Relaxed point defects in Ba2Ni2CuN2 (Cmce)

Each is one defect in a periodic cell, named by the atoms that it adds and removes. Nearby atoms may have rearranged, and its site needn't be the most stable one. Unless it was free, the lattice is the bulk crystal's, which may come from another functional.

One N vacancy (Ba16Cu8N15Ni16, net moment 0.7 μB), relaxed in r2SCAN:
55
Lattice="-7.1173 0 -7.4977 7.1173 10.324 0 14.2345 20.6481 -14.9954" pbc="T T T"
N 7.117 19.905 -20.76
N 10.676 25.049 -20.75
Cu 10.625 20.654 -18.737
Cu 14.235 25.826 -18.743
Ba 10.668 24.085 -18.079
Ba 7.117 18.958 -18.042
N 10.578 21.417 -17.01
N 14.235 26.596 -17.005
Ni 5.339 16.293 -16.867
Ni 12.417 21.473 -16.899
Ni 16.013 26.617 -16.867
Ni 8.788 21.404 -16.76
Ba 10.668 18.928 -15.655
Ba 14.235 24.076 -15.656
Cu 17.79 25.816 -14.991
Ba 7.117 17.223 -14.327
Ba 10.647 22.376 -14.336
N 0 9.564 -13.278
N 3.559 14.725 -13.253
Ni 5.338 14.682 -13.114
Ni 8.888 19.851 -13.129
Ni 12.456 19.86 -13.116
Ni 16.013 25.006 -13.114
N 7.117 14.708 -12.975
N 10.671 19.889 -12.984
Ba 10.683 17.224 -11.904
Ba 14.235 22.37 -11.884
Cu 7.117 15.486 -11.241
Cu 10.727 20.654 -11.239
Ba 0 8.616 -10.572
Ba 3.566 13.761 -10.581
N 3.657 11.093 -9.513
N 7.117 16.253 -9.503
Ni -1.778 5.97 -9.37
Ni 1.818 11.149 -9.402
Ni 8.896 16.294 -9.37
Ni 5.446 11.08 -9.262
N 10.676 16.257 -9.233
Ba 3.567 8.604 -8.157
Ba 7.117 13.742 -8.15
Cu 14.235 20.676 -7.572
Cu 10.679 15.492 -7.494
Ba 0 6.9 -6.828
Ba 3.587 12.052 -6.838
Ni -1.779 4.369 -5.619
Ni 1.778 9.536 -5.618
Ni 5.346 9.527 -5.632
Ni 8.897 14.693 -5.619
N 0 4.405 -5.486
N 3.564 9.565 -5.486
Ba 3.552 6.9 -4.407
Ba 7.117 12.052 -4.426
N 7.117 11.103 -1.753
N 3.559 5.933 -1.735
Cu 0 0.012 -0.014
